Relaxed structures from a DFT study of MoOBr2 adsorbed on Si-terminated Mo3Si(110)

They can include metastable forms and reference structures, such as a clean host or a free molecule. Learned potentials proposed many of the starting structures, and made any amorphous part.

A slab (Br2Mo49OSi24), relaxed in rev-vdW-DF2 with the first 32 atoms held:
76
Lattice="11.9807 0 0 -3.9936 11.2955 0 0 0 22.5" pbc="T T F"
Si 5.99 0 6
Si 9.984 1.412 6
Si 1.997 2.824 6
Si 5.99 4.236 6
Si -1.997 5.648 6
Si 1.997 7.06 6
Si 5.99 8.472 6
Si -1.997 9.884 6
Mo 0.499 0.706 6.865
Mo 3.494 0.706 6.865
Mo -0.499 3.53 6.865
Mo 8.486 3.53 6.865
Mo 4.493 6.354 6.865
Mo 7.488 6.354 6.865
Mo 0.499 9.178 6.865
Mo 3.494 9.178 6.865
Mo 7.987 0.706 7.729
Mo 5.99 2.118 7.729
Mo 3.994 3.53 7.729
Mo 1.997 4.942 7.729
Mo 0 6.354 7.729
Mo -1.997 7.766 7.729
Mo 7.987 9.178 7.729
Mo 5.99 10.589 7.729
Mo 1.498 2.118 8.594
Mo 10.483 2.118 8.594
Mo 6.489 4.942 8.594
Mo 9.485 4.942 8.594
Mo 2.496 7.766 8.594
Mo 5.491 7.766 8.594
Mo -1.498 10.589 8.594
Mo 1.498 10.589 8.594
Si 3.985 1.401 9.434
Si 7.98 2.825 9.446
Si -0.003 4.225 9.445
Si 4.003 5.645 9.445
Si 7.977 7.041 9.45
Si -0.009 8.48 9.434
Si 3.984 9.866 9.436
Si -3.989 11.283 9.425
Mo 9.434 0.607 10.301
Mo 6.533 0.798 10.326
Mo 5.434 3.441 10.323
Mo 1.463 6.298 10.286
Mo -2.581 9.095 10.319
Mo 6.562 9.259 10.332
Mo 2.511 3.599 10.365
Mo -1.432 6.397 10.365
Mo 1.996 0.678 11.131
Mo 0.003 2.08 11.079
Mo 9.955 3.491 11.113
Mo 7.979 4.928 11.179
Mo 5.99 6.362 11.169
Mo 3.994 7.762 11.163
Mo 2 9.186 11.156
Mo 0.009 10.589 11.155
Mo -0.422 7.866 12.046
Mo 4.41 10.484 12.049
Mo 4.389 2.061 12.105
Mo 0.413 4.836 12.096
Mo 3.504 5.023 12.084
Mo 8.458 7.698 12.133
Mo 7.504 2.25 12.166
Mo 7.592 10.712 12.211
Si 9.828 1.287 12.648
Si 6.029 0.095 12.696
Si 5.888 4.192 12.699
Si 1.928 6.988 12.701
Si 6.053 8.564 12.702
Si -2.02 9.809 12.686
Si 1.926 2.823 12.794
Si 9.959 5.694 12.774
Mo -0.601 2.851 13.629
O -0.916 4.858 13.819
Br -0.028 0.513 14.782
Br 8.822 2.73 14.783

A slab (Br2Mo49OSi24), relaxed in rev-vdW-DF2 with the first 32 atoms held:
76
Lattice="11.9807 0 0 -3.9936 11.2955 0 0 0 22.5" pbc="T T F"
Si 5.99 0 6
Si 9.984 1.412 6
Si 1.997 2.824 6
Si 5.99 4.236 6
Si -1.997 5.648 6
Si 1.997 7.06 6
Si 5.99 8.472 6
Si -1.997 9.884 6
Mo 0.499 0.706 6.865
Mo 3.494 0.706 6.865
Mo -0.499 3.53 6.865
Mo 8.486 3.53 6.865
Mo 4.493 6.354 6.865
Mo 7.488 6.354 6.865
Mo 0.499 9.178 6.865
Mo 3.494 9.178 6.865
Mo 7.987 0.706 7.729
Mo 5.99 2.118 7.729
Mo 3.994 3.53 7.729
Mo 1.997 4.942 7.729
Mo 0 6.354 7.729
Mo -1.997 7.766 7.729
Mo 7.987 9.178 7.729
Mo 5.99 10.589 7.729
Mo 1.498 2.118 8.594
Mo 10.483 2.118 8.594
Mo 6.489 4.942 8.594
Mo 9.485 4.942 8.594
Mo 2.496 7.766 8.594
Mo 5.491 7.766 8.594
Mo -1.498 10.589 8.594
Mo 1.498 10.589 8.594
Si 3.986 1.4 9.434
Si 7.982 2.832 9.445
Si -0.014 4.221 9.436
Si 3.998 5.641 9.446
Si 7.973 7.044 9.45
Si -0.013 8.472 9.425
Si 3.984 9.877 9.445
Si -3.983 11.29 9.434
Mo 9.444 0.654 10.286
Mo 5.426 3.447 10.323
Mo 2.568 3.602 10.326
Mo 1.421 6.273 10.301
Mo -1.445 6.449 10.332
Mo -2.545 9.07 10.319
Mo 6.55 0.744 10.365
Mo 6.509 9.254 10.365
Mo 3.967 7.725 11.113
Mo 1.96 9.168 11.079
Mo -0.027 10.579 11.132
Mo 1.993 0.714 11.155
Mo 0.007 2.124 11.156
Mo 9.98 3.529 11.163
Mo 7.995 4.944 11.169
Mo 5.98 6.341 11.178
Mo 0.427 4.829 12.049
Mo 7.557 10.696 12.046
Mo 4.474 2.002 12.105
Mo 7.561 2.154 12.084
Mo 8.432 7.716 12.133
Mo 4.422 10.473 12.096
Mo 3.613 5.002 12.166
Mo -0.419 7.904 12.211
Si 1.931 6.872 12.648
Si 9.939 1.324 12.701
Si 2.074 2.893 12.696
Si 5.983 4.125 12.699
Si -1.931 5.738 12.702
Si -2.06 9.837 12.685
Si 6.043 8.464 12.774
Si 2.019 11.229 12.793
Mo 2.888 8.856 13.628
O 4.885 9.226 13.818
Br 3.625 6.406 14.784
Br 0.492 8.619 14.782

A slab (Br2Mo49OSi24), relaxed in rev-vdW-DF2 with the first 32 atoms held:
76
Lattice="11.9807 0 0 -3.9936 11.2955 0 0 0 22.5" pbc="T T F"
Si 5.99 0 6
Si 9.984 1.412 6
Si 1.997 2.824 6
Si 5.99 4.236 6
Si -1.997 5.648 6
Si 1.997 7.06 6
Si 5.99 8.472 6
Si -1.997 9.884 6
Mo 0.499 0.706 6.865
Mo 3.494 0.706 6.865
Mo -0.499 3.53 6.865
Mo 8.486 3.53 6.865
Mo 4.493 6.354 6.865
Mo 7.488 6.354 6.865
Mo 0.499 9.178 6.865
Mo 3.494 9.178 6.865
Mo 7.987 0.706 7.729
Mo 5.99 2.118 7.729
Mo 3.994 3.53 7.729
Mo 1.997 4.942 7.729
Mo 0 6.354 7.729
Mo -1.997 7.766 7.729
Mo 7.987 9.178 7.729
Mo 5.99 10.589 7.729
Mo 1.498 2.118 8.594
Mo 10.483 2.118 8.594
Mo 6.489 4.942 8.594
Mo 9.485 4.942 8.594
Mo 2.496 7.766 8.594
Mo 5.491 7.766 8.594
Mo -1.498 10.589 8.594
Mo 1.498 10.589 8.594
Si 0.005 0.008 9.434
Si 3.99 1.42 9.439
Si 7.983 2.857 9.449
Si -0.003 4.231 9.441
Si 3.991 5.645 9.428
Si 0.006 8.47 9.436
Si 3.994 9.872 9.425
Si 7.983 7.047 9.452
Mo 9.432 0.613 10.307
Mo 6.555 0.783 10.304
Mo 5.432 3.482 10.349
Mo 2.566 3.628 10.339
Mo 1.456 6.253 10.317
Mo -2.556 9.101 10.306
Mo -1.485 6.454 10.363
Mo 6.569 9.218 10.352
Mo 9.982 3.499 11.126
Mo 5.966 6.362 11.095
Mo 3.953 7.764 11.102
Mo 1.991 9.187 11.149
Mo 0.001 10.589 11.144
Mo 1.998 0.71 11.157
Mo 0.016 2.119 11.155
Mo 8.004 4.951 11.202
Mo 4.415 1.993 12.079
Mo 7.554 2.132 12.097
Mo 0.475 4.842 12.108
Mo -0.468 7.843 12.116
Mo 4.462 10.515 12.094
Mo 7.556 10.667 12.069
Mo 3.63 5.114 12.228
Mo 8.395 7.717 12.305
Si 6.046 0.049 12.679
Si 9.954 1.347 12.689
Si 2.083 2.916 12.714
Si 1.929 7.016 12.67
Si 5.94 8.52 12.748
Si -2.035 9.839 12.687
Si 5.956 3.993 12.762
Si -1.787 5.681 12.78
O 8.502 5.729 13.203
Mo 6.479 6.251 13.657
Br 4.233 5.972 14.846
Br 8.005 7.853 15.082

A slab (Br2Mo49OSi24), relaxed in rev-vdW-DF2 with the first 32 atoms held:
76
Lattice="11.9807 0 0 -3.9936 11.2955 0 0 0 22.5" pbc="T T F"
Si 5.99 0 6
Si 9.984 1.412 6
Si 1.997 2.824 6
Si 5.99 4.236 6
Si -1.997 5.648 6
Si 1.997 7.06 6
Si 5.99 8.472 6
Si -1.997 9.884 6
Mo 0.499 0.706 6.865
Mo 3.494 0.706 6.865
Mo -0.499 3.53 6.865
Mo 8.486 3.53 6.865
Mo 4.493 6.354 6.865
Mo 7.488 6.354 6.865
Mo 0.499 9.178 6.865
Mo 3.494 9.178 6.865
Mo 7.987 0.706 7.729
Mo 5.99 2.118 7.729
Mo 3.994 3.53 7.729
Mo 1.997 4.942 7.729
Mo 0 6.354 7.729
Mo -1.997 7.766 7.729
Mo 7.987 9.178 7.729
Mo 5.99 10.589 7.729
Mo 1.498 2.118 8.594
Mo 10.483 2.118 8.594
Mo 6.489 4.942 8.594
Mo 9.485 4.942 8.594
Mo 2.496 7.766 8.594
Mo 5.491 7.766 8.594
Mo -1.498 10.589 8.594
Mo 1.498 10.589 8.594
Si 3.992 1.407 9.42
Si 8 2.824 9.429
Si -0.021 4.227 9.443
Si 3.992 5.662 9.434
Si 7.982 7.047 9.436
Si 0.001 8.473 9.441
Si 3.987 9.864 9.446
Si 0.006 0 9.452
Mo 9.452 0.596 10.328
Mo 6.556 0.784 10.315
Mo 5.428 3.438 10.314
Mo 2.55 3.621 10.313
Mo 1.403 6.291 10.324
Mo -1.447 6.454 10.346
Mo -2.533 9.097 10.307
Mo 6.573 9.248 10.321
Mo 2.008 0.75 11.126
Mo 7.967 4.912 11.143
Mo 0.028 10.608 11.134
Mo -0.01 2.111 11.172
Mo 9.968 3.501 11.156
Mo 5.971 6.328 11.154
Mo 3.989 7.755 11.153
Mo 1.983 9.155 11.179
Mo 4.452 2.059 12.101
Mo 7.531 2.163 12.118
Mo 0.419 4.865 12.101
Mo 3.527 4.994 12.115
Mo 8.437 7.638 12.135
Mo 4.443 10.483 12.099
Mo 7.559 10.691 12.22
Mo -0.434 7.918 12.283
Si -1.986 9.99 12.612
Si 6.042 0.057 12.686
Si 9.919 1.326 12.705
Si 2.034 2.894 12.687
Si 5.946 4.165 12.694
Si -1.991 5.638 12.689
Si 1.962 6.969 12.697
Si 6.03 8.501 12.677
O -0.779 7.858 14.318
Mo -2.545 8.254 14.33
Br 8.046 10.46 14.94
Br 8.048 7.141 16.044
